Relaxed structures from a DFT study of the reaction O-H* + GaEt3 → O-GaEt2* + C2H6 (first ligand exchange) on hydroxylated bixbyite In2O3(111), with 3.4 bridging OH per nm²

They can include metastable forms and reference structures, such as a clean host or a free molecule. Learned potentials proposed many of the starting structures, and made any amorphous part.

A slab (C6GaH27In48O78), relaxed in r2SCAN+rVV10 with the first 49 atoms held:
160
Lattice="14.3236 0 0 -7.1618 12.4046 0 0 0 27.5" pbc="T T F"
H 4.276 0.312 6.001
H 11.913 3.546 6
H 5.291 8.563 6
H 0.086 6.326 6.257
H -1.729 9.163 6.256
H 1.632 9.319 6.257
O 4.125 0.157 6.938
O 12.12 3.493 6.937
O 5.232 8.755 6.94
O -0.043 6.332 7.211
O 1.694 9.202 7.21
O -1.659 9.272 7.21
O 3.449 5.996 7.621
O -3.697 6.417 7.621
O 0.241 12.394 7.621
O 8.838 3.029 7.812
O 5.363 3.233 7.812
O 7.277 6.14 7.812
O 10.528 0.131 7.859
O 2.008 3.218 7.858
O 8.942 9.053 7.859
In -1.904 5.331 8.169
In 3.492 8.091 8.17
In -1.595 11.385 8.169
In 3.666 1.933 8.328
In 7.031 1.986 8.265
In 10.812 2.209 8.328
In 9.084 5.096 8.264
In 5.364 5.319 8.264
In 7 8.26 8.328
In -0.003 8.269 8.389
In 1.7 5.216 8.525
In -3.497 8.32 8.525
In 1.79 11.269 8.525
In 0.347 2.245 8.673
In -5.394 10.978 8.673
In 5.04 11.583 8.672
O 1.87 0.644 8.817
O 12.826 1.298 8.816
O 6.782 10.46 8.818
O -0.257 4.351 9.133
O 3.517 10.007 9.134
O -3.268 10.448 9.133
O 5.279 0.783 9.196
O 11.002 4.181 9.196
O 5.197 7.437 9.195
O -1.653 7.294 9.305
O 1.667 7.327 9.305
O -0.021 10.185 9.306
O 7.313 2.246 10.326
O 5.453 4.947 10.328
O 8.719 5.22 10.332
O 10.555 1.842 10.524
O 3.481 2.344 10.522
O 7.447 8.212 10.527
O 1.94 4.881 10.689
O -3.911 8.281 10.696
O 1.96 11.647 10.687
O 0.291 2.021 10.846
O 5.268 11.643 10.849
O -5.56 11.139 10.852
In 2.059 0.875 11.168
In 5.419 1.283 11.206
In 12.537 1.346 11.169
In 10.502 4.055 11.208
In 5.562 7.068 11.205
In 6.891 10.18 11.166
In 0.001 4.137 11.313
In -3.574 10.335 11.31
In 3.574 10.338 11.306
In 7.163 4.134 11.365
In 8.762 1.199 11.461
In 3.819 4.216 11.458
In 1.783 6.926 11.452
In 8.897 6.993 11.48
In -2.059 7.395 11.456
In 0.268 10.491 11.453
O -0.297 6.249 11.776
O 1.893 9.026 11.766
O -1.598 9.528 11.769
O -1.935 3.391 11.95
O 5.198 9.039 11.948
O -3.261 12.384 11.945
O 6.88 0.05 12.132
O 10.822 5.947 12.143
O 3.761 6.421 12.12
O 5.6 3.044 12.373
O 8.889 3.319 12.365
O 6.989 6.033 12.388
O 12.665 0.933 13.306
O 1.656 0.978 13.306
O 7.192 10.44 13.331
O 9.14 0.842 13.463
O 0.273 3.943 13.489
O 3.329 4.072 13.46
O 8.958 7.496 13.501
O -3.861 10.191 13.479
O 3.603 10.672 13.477
O 1.489 6.985 13.803
O -1.867 7.623 13.803
O 0.37 10.204 13.798
In 2.108 9.092 13.943
In -0.343 6.03 13.957
In -1.757 9.689 13.952
In -1.68 3.05 14.112
In 5.349 9.446 14.095
In -3.66 12.347 14.113
In -7.148 12.398 14.209
In 7.335 0.005 14.33
In 3.498 6.049 14.315
In -3.665 6.353 14.33
In 8.978 2.933 14.44
In 5.242 3.165 14.447
In 10.846 0.175 14.467
In 1.9 2.931 14.467
In 7.3 6.249 14.465
In 8.787 9.321 14.489
O 3.802 8.139 14.716
O 8.993 5.028 14.839
O -1.999 5.055 14.77
O -1.775 11.613 14.772
O 7.06 2.123 14.88
O 5.473 5.241 14.885
O 3.686 1.842 15.034
O 10.908 2.26 15.034
O 6.882 8.309 15.167
O 0.04 1.933 15.4
O -5.456 11.42 15.364
O 5.478 11.454 15.378
O 2.187 4.79 15.69
O -4.098 8.134 15.702
O 1.936 11.895 15.679
H 5.507 11.284 16.328
H -5.455 11.452 16.33
H -0.093 1.928 16.354
H 2.356 4.774 16.637
H -4.302 7.964 16.627
H 1.892 11.933 16.639
H 3.816 9.867 16.712
H 8.437 6.223 16.919
H 4.243 7.5 17.233
Ga 6.712 8.205 17.205
H 6.837 5.647 17.327
H 7.311 10.739 17.384
C 7.569 6.432 17.558
H -5.544 9.795 17.617
C 4.061 9.588 17.741
C 4.805 8.255 17.789
C 7.71 9.835 17.867
H 4.647 10.405 18.182
H 3.109 9.567 18.285
H 4.843 7.899 18.827
C 8.015 6.286 19.019
H 8.395 5.284 19.24
H 8.813 6.992 19.266
C 7.549 9.975 19.386
H 7.193 6.481 19.713
H 6.494 10.033 19.667
H 8.043 10.864 19.789
H 7.964 9.112 19.91

A slab (C6GaH27In48O78), relaxed in r2SCAN+rVV10 with the first 49 atoms held:
160
Lattice="14.3236 0 0 -7.1618 12.4046 0 0 0 27.5" pbc="T T F"
H 4.276 0.312 6.001
H 11.913 3.546 6
H 5.291 8.563 6
H 0.086 6.326 6.257
H -1.729 9.163 6.256
H 1.632 9.319 6.257
O 4.125 0.157 6.938
O 12.12 3.493 6.937
O 5.232 8.755 6.94
O -0.043 6.332 7.211
O 1.694 9.202 7.21
O -1.659 9.272 7.21
O 3.449 5.996 7.621
O -3.697 6.417 7.621
O 0.241 12.394 7.621
O 8.838 3.029 7.812
O 5.363 3.233 7.812
O 7.277 6.14 7.812
O 10.528 0.131 7.859
O 2.008 3.218 7.858
O 8.942 9.053 7.859
In -1.904 5.331 8.169
In 3.492 8.091 8.17
In -1.595 11.385 8.169
In 3.666 1.933 8.328
In 7.031 1.986 8.265
In 10.812 2.209 8.328
In 9.084 5.096 8.264
In 5.364 5.319 8.264
In 7 8.26 8.328
In -0.003 8.269 8.389
In 1.7 5.216 8.525
In -3.497 8.32 8.525
In 1.79 11.269 8.525
In 0.347 2.245 8.673
In -5.394 10.978 8.673
In 5.04 11.583 8.672
O 1.87 0.644 8.817
O 12.826 1.298 8.816
O 6.782 10.46 8.818
O -0.257 4.351 9.133
O 3.517 10.007 9.134
O -3.268 10.448 9.133
O 5.279 0.783 9.196
O 11.002 4.181 9.196
O 5.197 7.437 9.195
O -1.653 7.294 9.305
O 1.667 7.327 9.305
O -0.021 10.185 9.306
O 7.314 2.247 10.326
O 5.455 4.947 10.327
O 8.719 5.219 10.333
O 10.555 1.841 10.525
O 3.482 2.344 10.522
O 7.448 8.212 10.527
O 1.939 4.88 10.688
O -3.91 8.279 10.695
O 1.96 11.648 10.687
O 0.29 2.021 10.846
O 5.269 11.644 10.849
O -5.559 11.138 10.851
In 2.059 0.875 11.167
In 5.42 1.284 11.206
In 12.537 1.345 11.171
In 10.502 4.055 11.208
In 5.562 7.069 11.206
In 6.893 10.18 11.166
In 0 4.136 11.314
In -3.572 10.334 11.309
In 3.575 10.339 11.306
In 7.163 4.135 11.367
In 8.762 1.199 11.463
In 3.819 4.217 11.456
In 1.781 6.926 11.451
In 8.896 6.993 11.481
In -2.059 7.393 11.457
In 0.269 10.492 11.452
O -0.298 6.248 11.775
O 1.893 9.027 11.764
O -1.596 9.527 11.768
O 5.2 9.04 11.947
O -3.261 12.384 11.944
O -1.937 3.388 11.952
O 6.879 0.05 12.132
O 10.821 5.945 12.146
O 3.759 6.418 12.116
O 5.601 3.045 12.373
O 8.889 3.32 12.368
O 6.986 6.033 12.392
O 12.662 0.929 13.312
O 1.655 0.981 13.302
O 7.195 10.445 13.331
O 9.138 0.843 13.468
O 0.272 3.942 13.488
O 3.33 4.07 13.458
O 8.958 7.496 13.501
O -3.855 10.187 13.474
O 3.605 10.676 13.475
O 1.487 6.986 13.801
O -1.866 7.621 13.804
O 0.371 10.206 13.797
In 2.109 9.094 13.94
In -0.343 6.028 13.959
In -1.756 9.686 13.952
In -1.682 3.049 14.115
In 5.353 9.45 14.096
In -3.658 12.347 14.109
In -7.147 12.397 14.211
In 7.335 0.006 14.332
In 3.495 6.046 14.31
In -3.667 6.351 14.333
In 8.976 2.936 14.444
In 5.241 3.167 14.448
In 10.844 0.174 14.472
In 1.9 2.928 14.463
In 7.296 6.258 14.471
In 8.793 9.323 14.487
O 3.806 8.135 14.69
O -2 5.053 14.772
O -1.774 11.612 14.771
O 7.059 2.124 14.883
O 8.988 5.03 14.851
O 5.471 5.245 14.887
O 3.687 1.843 15.032
O 10.906 2.259 15.037
O 6.893 8.323 15.171
O 0.039 1.931 15.4
O -5.44 11.428 15.353
O 5.474 11.437 15.392
O 2.179 4.788 15.683
O -4.097 8.13 15.702
O 1.941 11.885 15.684
H 5.54 11.261 16.339
H -5.421 11.457 16.319
H -0.092 1.928 16.355
H 2.331 4.775 16.633
H -4.305 7.961 16.627
H 1.894 11.936 16.643
H 8.268 6.179 16.895
H 4.177 8.179 16.925
Ga 6.73 8.285 17.216
H 7.461 10.762 17.359
H 6.679 5.726 17.471
C 7.475 6.47 17.6
H -5.421 9.781 17.647
C 4.819 8.57 17.718
H 4.582 9.642 17.795
C 7.829 9.858 17.867
C 8.062 6.361 19.015
H 4.689 6.809 18.994
C 4.483 7.882 19.047
H 8.443 5.358 19.231
H 8.893 7.059 19.157
H 3.43 7.997 19.324
C 7.625 10.04 19.377
H 6.567 10.174 19.613
H 7.317 6.599 19.778
H -6.163 10.907 19.779
H 5.077 8.273 19.878
H 7.965 9.165 19.935

A slab (C6GaH27In48O78), relaxed in r2SCAN+rVV10 with the first 49 atoms held:
160
Lattice="14.3236 0 0 -7.1618 12.4046 0 0 0 27.5" pbc="T T F"
H 4.276 0.312 6.001
H 11.913 3.546 6
H 5.291 8.563 6
H 0.086 6.326 6.257
H -1.729 9.163 6.256
H 1.632 9.319 6.257
O 4.125 0.157 6.938
O 12.12 3.493 6.937
O 5.232 8.755 6.94
O -0.043 6.332 7.211
O 1.694 9.202 7.21
O -1.659 9.272 7.21
O 3.449 5.996 7.621
O -3.697 6.417 7.621
O 0.241 12.394 7.621
O 8.838 3.029 7.812
O 5.363 3.233 7.812
O 7.277 6.14 7.812
O 10.528 0.131 7.859
O 2.008 3.218 7.858
O 8.942 9.053 7.859
In -1.904 5.331 8.169
In 3.492 8.091 8.17
In -1.595 11.385 8.169
In 3.666 1.933 8.328
In 7.031 1.986 8.265
In 10.812 2.209 8.328
In 9.084 5.096 8.264
In 5.364 5.319 8.264
In 7 8.26 8.328
In -0.003 8.269 8.389
In 1.7 5.216 8.525
In -3.497 8.32 8.525
In 1.79 11.269 8.525
In 0.347 2.245 8.673
In -5.394 10.978 8.673
In 5.04 11.583 8.672
O 1.87 0.644 8.817
O 12.826 1.298 8.816
O 6.782 10.46 8.818
O -0.257 4.351 9.133
O 3.517 10.007 9.134
O -3.268 10.448 9.133
O 5.279 0.783 9.196
O 11.002 4.181 9.196
O 5.197 7.437 9.195
O -1.653 7.294 9.305
O 1.667 7.327 9.305
O -0.021 10.185 9.306
O 7.313 2.25 10.325
O 5.445 4.952 10.329
O 8.72 5.214 10.327
O 10.549 1.841 10.519
O 3.476 2.341 10.519
O 7.443 8.219 10.529
O 1.948 4.889 10.689
O -3.908 8.279 10.689
O 1.959 11.641 10.693
O 0.291 2.022 10.846
O -5.56 11.137 10.846
O 5.256 11.639 10.852
In 2.055 0.87 11.164
In 5.413 1.282 11.203
In 12.532 1.347 11.163
In 10.5 4.054 11.206
In 5.567 7.071 11.208
In 6.885 10.183 11.171
In 0 4.142 11.309
In -3.581 10.331 11.314
In 3.57 10.331 11.318
In 7.162 4.135 11.364
In 8.758 1.2 11.457
In 3.82 4.211 11.456
In 1.79 6.928 11.452
In 8.904 6.99 11.466
In -2.056 7.392 11.459
In 0.261 10.491 11.457
O -0.291 6.252 11.779
O 1.897 9.026 11.78
O -1.609 9.528 11.777
O -1.937 3.39 11.938
O -3.267 12.383 11.946
O 5.184 9.03 11.976
O 6.874 0.056 12.127
O 10.838 5.936 12.137
O 3.773 6.437 12.158
O 5.595 3.043 12.365
O 8.887 3.328 12.374
O 7.006 6.035 12.367
O 12.64 0.943 13.296
O 1.648 0.974 13.306
O 7.188 10.484 13.305
O 3.312 4.047 13.449
O 9.138 0.837 13.453
O 0.262 3.943 13.478
O 9.018 7.489 13.473
O -3.881 10.197 13.49
O 3.594 10.625 13.521
O 1.516 6.984 13.764
O -1.85 7.621 13.813
O 0.359 10.217 13.773
In -0.333 6.03 13.964
In 2.077 9.086 13.964
In -1.769 9.684 13.966
In -1.696 3.057 14.1
In 5.36 9.443 14.123
In -3.674 12.336 14.11
In -0.004 0.005 14.198
In 7.321 0.018 14.322
In 3.481 6.013 14.318
In -3.667 6.349 14.334
In 8.965 2.952 14.449
In 5.228 3.152 14.437
In 7.286 6.282 14.441
In 10.834 0.181 14.468
In 1.88 2.913 14.457
In 8.748 9.302 14.466
O -2 5.057 14.772
O 5.462 5.231 14.833
O -1.784 11.612 14.774
O 7.05 2.128 14.873
O 8.96 5.05 14.885
O 3.744 8.149 14.949
O 3.673 1.83 15.034
O 10.892 2.273 15.03
O 6.883 8.301 15.026
O 0.02 1.94 15.393
O -5.506 11.401 15.401
O 5.478 11.489 15.362
O 2.124 4.774 15.644
O -4.117 8.132 15.694
O 1.903 11.955 15.675
H 1.048 7.187 16.18
H 0.589 9.744 16.248
H -0.119 1.943 16.346
H 5.538 11.342 16.314
H -5.442 11.511 16.356
H 2.198 4.844 16.6
H -4.188 8.018 16.646
H 1.849 11.921 16.634
H 4.214 5.635 16.939
H 3.638 10.596 16.889
C 1.341 7.823 17.025
Ga 3.348 8.074 17.012
H 6.346 7.088 17.148
H -0.619 8.822 17.14
C 0.45 9.066 17.098
H 6.072 9.677 17.389
C 4.321 6.455 17.656
C 3.901 9.878 17.673
H 1.155 7.202 17.911
C 5.812 6.606 17.973
H 0.672 9.662 17.989
C 5.353 10.056 18.125
H 6.292 5.64 18.161
H 5.607 11.103 18.354
H 3.231 10.119 18.508
H 3.781 6.124 18.554
H 5.973 7.228 18.856
H 5.551 9.496 19.04

A slab (C6GaH27In48O78), relaxed in r2SCAN+rVV10 with the first 49 atoms held:
160
Lattice="14.3236 0 0 -7.1618 12.4046 0 0 0 27.5" pbc="T T F"
H 4.276 0.312 6.001
H 11.913 3.546 6
H 5.291 8.563 6
H 0.086 6.326 6.257
H -1.729 9.163 6.256
H 1.632 9.319 6.257
O 4.125 0.157 6.938
O 12.12 3.493 6.937
O 5.232 8.755 6.94
O -0.043 6.332 7.211
O 1.694 9.202 7.21
O -1.659 9.272 7.21
O 3.449 5.996 7.622
O -3.696 6.416 7.621
O 0.241 12.394 7.621
O 8.838 3.029 7.812
O 5.363 3.233 7.812
O 7.277 6.14 7.812
O 10.528 0.13 7.859
O 2.008 3.218 7.858
O 8.942 9.052 7.859
In -1.904 5.331 8.169
In 3.492 8.091 8.17
In -1.595 11.385 8.169
In 3.666 1.933 8.328
In 7.031 1.986 8.265
In 10.812 2.209 8.328
In 9.084 5.096 8.264
In 5.364 5.319 8.264
In 7 8.26 8.328
In -0.003 8.269 8.389
In 1.7 5.216 8.525
In -3.497 8.32 8.525
In 1.79 11.269 8.525
In 0.347 2.245 8.673
In -5.394 10.978 8.673
In 5.04 11.583 8.672
O 1.87 0.644 8.817
O 12.826 1.298 8.816
O 6.782 10.46 8.818
O -0.257 4.351 9.133
O 3.517 10.007 9.134
O -3.268 10.448 9.133
O 5.279 0.783 9.196
O 11.002 4.181 9.196
O 5.198 7.437 9.195
O -1.653 7.294 9.305
O 1.667 7.327 9.305
O -0.021 10.185 9.306
O 7.31 2.249 10.327
O 5.44 4.943 10.331
O 8.718 5.212 10.325
O 10.549 1.844 10.522
O 3.483 2.344 10.525
O 7.446 8.221 10.524
O 1.941 4.878 10.695
O -3.91 8.279 10.686
O 1.96 11.644 10.689
O -5.56 11.146 10.849
O 5.261 11.647 10.846
O 0.291 2.02 10.851
In 2.058 0.879 11.166
In 5.418 1.282 11.205
In 12.532 1.347 11.168
In 10.499 4.053 11.206
In 5.556 7.068 11.208
In 6.884 10.186 11.169
In -0.007 4.143 11.31
In -3.582 10.331 11.306
In 3.574 10.338 11.314
In 7.158 4.137 11.364
In 8.759 1.2 11.458
In 3.814 4.209 11.477
In 1.783 6.925 11.456
In 8.899 6.99 11.462
In -2.063 7.392 11.453
In 0.268 10.486 11.453
O -0.295 6.257 11.769
O 1.894 9.024 11.776
O -1.607 9.531 11.766
O -1.937 3.389 11.946
O 5.188 9.034 11.95
O -3.269 12.388 11.947
O 6.879 0.046 12.121
O 10.836 5.934 12.132
O 3.758 6.399 12.144
O 5.6 3.037 12.384
O 8.883 3.329 12.371
O 7 6.039 12.366
O 12.644 0.947 13.305
O 1.683 1.01 13.332
O 7.178 10.502 13.307
O 9.13 0.849 13.459
O 0.262 3.967 13.48
O 3.348 4.011 13.498
O 9.02 7.495 13.464
O -3.887 10.19 13.477
O 3.605 10.669 13.491
O 1.489 6.976 13.803
O -1.865 7.624 13.798
O 0.364 10.201 13.803
In -1.771 9.685 13.944
In -0.355 6.04 13.953
In 2.107 9.091 13.957
In -1.704 3.061 14.113
In 5.356 9.424 14.113
In -3.697 12.316 14.095
In -0.004 0.016 14.21
In 7.332 0.004 14.315
In 3.489 6.053 14.332
In 10.647 6.351 14.332
In 8.959 2.958 14.446
In 7.291 6.308 14.441
In 10.832 0.181 14.468
In 1.853 2.951 14.49
In 5.255 3.197 14.46
In 8.744 9.306 14.468
O -1.793 11.629 14.716
O -2.013 5.062 14.771
O 5.472 5.271 14.846
O 3.78 8.144 14.769
O 7.042 2.12 14.877
O 8.952 5.052 14.88
O 10.881 2.272 15.034
O 6.908 8.316 15.034
O 3.687 1.81 15.163
O -0.004 1.967 15.363
O -5.502 11.422 15.378
O 5.461 11.476 15.401
O 2.165 4.79 15.702
O -4.112 8.136 15.679
O 1.912 11.91 15.692
H -0.029 1.947 16.329
H -5.372 11.542 16.328
H 5.53 11.369 16.356
H 2.441 4.691 16.62
H -4.117 8.081 16.639
H 1.837 12.07 16.637
H -3.269 10.834 16.72
H 4.754 4.224 16.867
Ga 3.846 1.743 17.199
H -1.426 12.393 17.241
H 6.866 2.865 17.275
H 1.347 0.918 17.46
H 1.412 2.679 17.562
C 4.8 3.451 17.646
C -3.143 11.185 17.748
C 4.797 0.095 17.793
C 1.934 1.758 17.859
C 6.258 3.275 18.086
H -4.141 11.284 18.196
H -2.643 10.373 18.289
H 6.716 4.219 18.399
H 4.218 3.881 18.474
H 5.081 0.31 18.831
H 6.338 2.579 18.924
C 1.959 1.672 19.39
H 2.448 0.754 19.725
H 0.962 1.694 19.84
H 2.524 2.504 19.82

A slab (C4GaH21In48O78), relaxed in r2SCAN+rVV10 with the first 49 atoms held:
152
Lattice="14.3236 0 0 -7.1618 12.4046 0 0 0 27.5" pbc="T T F"
H 4.276 0.312 6.001
H 11.913 3.546 6
H 5.291 8.563 6
H 0.086 6.326 6.257
H -1.729 9.163 6.256
H 1.632 9.319 6.257
O 4.125 0.157 6.938
O 12.12 3.493 6.937
O 5.232 8.755 6.94
O -0.043 6.332 7.211
O 1.694 9.202 7.21
O -1.659 9.272 7.21
O 3.449 5.996 7.621
O -3.697 6.417 7.621
O 0.241 12.394 7.621
O 8.838 3.029 7.812
O 5.363 3.233 7.812
O 7.277 6.14 7.812
O 10.528 0.131 7.859
O 2.008 3.218 7.858
O 8.942 9.053 7.859
In -1.904 5.331 8.169
In 3.492 8.091 8.17
In -1.595 11.385 8.169
In 3.666 1.933 8.328
In 7.031 1.986 8.265
In 10.812 2.209 8.328
In 9.084 5.096 8.264
In 5.364 5.319 8.264
In 7 8.26 8.328
In -0.003 8.269 8.389
In 1.7 5.216 8.525
In -3.497 8.32 8.525
In 1.79 11.269 8.525
In 0.347 2.245 8.673
In -5.394 10.978 8.673
In 5.04 11.583 8.672
O 1.87 0.644 8.817
O 12.826 1.298 8.816
O 6.782 10.46 8.818
O -0.257 4.351 9.133
O 3.517 10.007 9.134
O -3.268 10.448 9.133
O 5.279 0.783 9.196
O 11.002 4.181 9.196
O 5.197 7.437 9.195
O -1.653 7.294 9.305
O 1.667 7.327 9.305
O -0.021 10.185 9.306
O 7.325 2.225 10.339
O 5.449 4.94 10.327
O 8.723 5.186 10.339
O 3.472 2.35 10.524
O 7.451 8.206 10.523
O 10.543 1.831 10.551
O 1.942 4.889 10.683
O -3.901 8.276 10.693
O 1.956 11.652 10.709
O 0.3 2.03 10.838
O -5.55 11.14 10.834
O 5.262 11.647 10.844
In 12.551 1.352 11.149
In 2.048 0.869 11.174
In 5.387 1.309 11.187
In 10.497 4.032 11.21
In 5.566 7.081 11.214
In 6.894 10.18 11.172
In 0.003 4.15 11.303
In -3.579 10.335 11.313
In 3.579 10.332 11.318
In 7.158 4.117 11.364
In 0.266 10.482 11.438
In 8.77 1.182 11.536
In 3.812 4.229 11.46
In 1.781 6.931 11.451
In 8.904 6.977 11.463
In -2.062 7.388 11.459
O -0.291 6.262 11.769
O 1.861 9.035 11.775
O -1.591 9.54 11.788
O -1.924 3.399 11.921
O 5.195 9.049 11.965
O -3.267 12.392 11.955
O 6.854 0.053 12.088
O 10.839 5.915 12.131
O 3.758 6.431 12.121
O 5.595 3.039 12.385
O 8.883 3.255 12.391
O 6.996 6.016 12.371
O 1.621 0.971 13.312
O 12.685 0.97 13.271
O 7.254 10.462 13.273
O 0.276 3.971 13.469
O 3.31 4.084 13.46
O 9.032 7.466 13.462
O -3.876 10.184 13.473
O 3.554 10.678 13.475
O 9.058 0.735 13.652
O 1.486 7.001 13.798
O -1.862 7.622 13.791
In 2.102 9.097 13.943
O 0.365 10.263 13.909
In -0.34 6.044 13.955
In -1.786 9.679 13.968
In -1.666 3.082 14.083
In -3.741 12.339 14.113
In 7.118 0.078 14.207
In 5.379 9.471 14.154
In 7.149 12.365 14.245
In 3.493 6.073 14.325
In 10.653 6.337 14.33
In 10.972 0.192 14.407
In 7.274 6.289 14.446
In 1.873 2.936 14.467
In 8.94 2.955 14.475
In 5.184 3.195 14.452
In 8.754 9.285 14.451
O 3.788 8.155 14.743
O -1.992 5.072 14.779
O -1.857 11.613 14.786
O 7.002 2.133 14.893
O 10.891 2.321 14.937
O 8.942 5.042 14.889
O 5.454 5.249 14.888
O 3.654 1.842 15.031
O 6.922 8.287 15.024
O 5.562 11.371 15.314
O 0.012 1.97 15.375
O -5.455 11.397 15.402
O 2.165 4.8 15.681
O -4.087 8.128 15.683
H -0.152 1.964 16.326
H -5.415 11.506 16.359
O 3.226 12.125 16.453
H 2.295 4.796 16.634
H -4.202 8.002 16.63
H 10.155 0.551 16.883
H 4.09 8.973 17.027
Ga 4.926 11.383 17.136
H 12.085 2.118 17.153
H 6.535 8.669 17.43
H -0.264 0.475 17.704
C 4.59 9.566 17.8
C 13.052 0.399 18.136
C 12.359 1.766 18.153
C 5.861 8.852 18.271
H -1.356 2.545 18.626
H 3.876 9.664 18.627
H 11.426 1.72 18.723
H 5.639 7.879 18.721
H 6.403 9.436 19.021
H 13.216 0.056 19.162

A slab (C4GaH21In48O78), relaxed in r2SCAN+rVV10 with the first 49 atoms held:
152
Lattice="14.3236 0 0 -7.1618 12.4046 0 0 0 27.5" pbc="T T F"
H 4.276 0.312 6.001
H 11.913 3.546 6
H 5.291 8.563 6
H 0.086 6.326 6.257
H -1.729 9.163 6.256
H 1.632 9.319 6.257
O 4.125 0.157 6.938
O 12.12 3.493 6.937
O 5.232 8.755 6.94
O -0.043 6.332 7.211
O 1.694 9.202 7.21
O -1.659 9.272 7.21
O 3.449 5.996 7.621
O -3.697 6.417 7.621
O 0.241 12.394 7.621
O 8.838 3.029 7.812
O 5.363 3.233 7.812
O 7.277 6.14 7.812
O 10.528 0.131 7.859
O 2.008 3.218 7.858
O 8.942 9.053 7.859
In -1.904 5.331 8.169
In 3.492 8.091 8.17
In -1.595 11.385 8.169
In 3.666 1.933 8.328
In 7.031 1.986 8.265
In 10.812 2.209 8.328
In 9.084 5.096 8.264
In 5.364 5.319 8.264
In 7 8.26 8.328
In -0.003 8.269 8.389
In 1.7 5.216 8.525
In -3.497 8.32 8.525
In 1.79 11.269 8.525
In 0.347 2.245 8.673
In -5.394 10.978 8.673
In 5.04 11.583 8.672
O 1.87 0.644 8.817
O 12.826 1.298 8.816
O 6.782 10.46 8.818
O -0.257 4.351 9.133
O 3.517 10.007 9.134
O -3.268 10.448 9.133
O 5.279 0.783 9.196
O 11.002 4.181 9.196
O 5.197 7.437 9.195
O -1.653 7.294 9.305
O 1.667 7.327 9.305
O -0.021 10.185 9.306
O 7.325 2.225 10.34
O 5.45 4.94 10.327
O 8.723 5.186 10.339
O 3.473 2.35 10.524
O 7.451 8.206 10.522
O 10.542 1.831 10.551
O 1.941 4.888 10.683
O -3.901 8.276 10.693
O 1.956 11.652 10.709
O 0.3 2.03 10.838
O -5.55 11.14 10.834
O 5.262 11.647 10.844
In 12.551 1.352 11.148
In 2.048 0.87 11.172
In 5.388 1.309 11.187
In 10.497 4.032 11.21
In 5.566 7.081 11.214
In 6.895 10.179 11.172
In 0.003 4.149 11.303
In -3.579 10.335 11.313
In 3.579 10.332 11.318
In 7.158 4.117 11.366
In 0.266 10.481 11.438
In 8.77 1.181 11.536
In 3.813 4.23 11.46
In 1.78 6.931 11.451
In 8.904 6.977 11.464
In -2.062 7.388 11.459
O -0.292 6.261 11.769
O 1.861 9.035 11.774
O -1.591 9.54 11.788
O -1.925 3.4 11.921
O 5.196 9.048 11.966
O -3.267 12.392 11.954
O 6.854 0.053 12.088
O 10.838 5.915 12.132
O 3.758 6.43 12.119
O 5.595 3.039 12.386
O 8.883 3.255 12.392
O 6.996 6.017 12.373
O 1.622 0.973 13.31
O 12.684 0.971 13.27
O 7.256 10.46 13.272
O 0.276 3.97 13.47
O 3.31 4.083 13.459
O 9.03 7.467 13.464
O -3.876 10.183 13.474
O 3.556 10.677 13.475
O 9.058 0.735 13.653
O 1.485 7 13.797
O -1.862 7.622 13.789
In 2.102 9.097 13.941
O 0.365 10.263 13.908
In -0.341 6.043 13.955
In -1.786 9.678 13.968
In -1.667 3.081 14.083
In -3.74 12.339 14.112
In 7.119 0.077 14.207
In 5.383 9.469 14.156
In 7.151 12.367 14.239
In 3.492 6.072 14.323
In 10.652 6.337 14.33
In 10.972 0.19 14.409
In 7.272 6.293 14.449
In 1.873 2.936 14.467
In 8.94 2.956 14.476
In 5.184 3.195 14.452
In 8.754 9.285 14.455
O 3.788 8.153 14.737
O -1.993 5.071 14.779
O -1.857 11.613 14.786
O 7.003 2.133 14.894
O 10.891 2.318 14.94
O 8.941 5.042 14.89
O 5.454 5.249 14.887
O 3.654 1.842 15.031
O 6.923 8.29 15.037
O 5.566 11.377 15.307
O 0.012 1.969 15.377
O -5.453 11.4 15.401
O 2.165 4.8 15.681
O -4.081 8.129 15.682
H -0.152 1.96 16.328
H -5.412 11.516 16.356
O 3.226 12.1 16.452
H 2.298 4.794 16.633
H -4.192 8.002 16.629
H 10.145 0.517 16.893
H 4.099 8.97 16.972
Ga 4.94 11.369 17.126
H 12.058 2.114 17.169
H 14.034 0.49 17.741
C 4.606 9.54 17.756
H 5.569 9.04 17.906
C 13.02 0.395 18.154
C 12.306 1.751 18.172
H 11.358 1.681 18.712
H -1.434 2.53 18.674
H 2.808 9.998 18.904
C 3.783 9.527 19.047
H 13.172 0.044 19.18
H 3.6 8.51 19.407
H 4.284 10.067 19.856
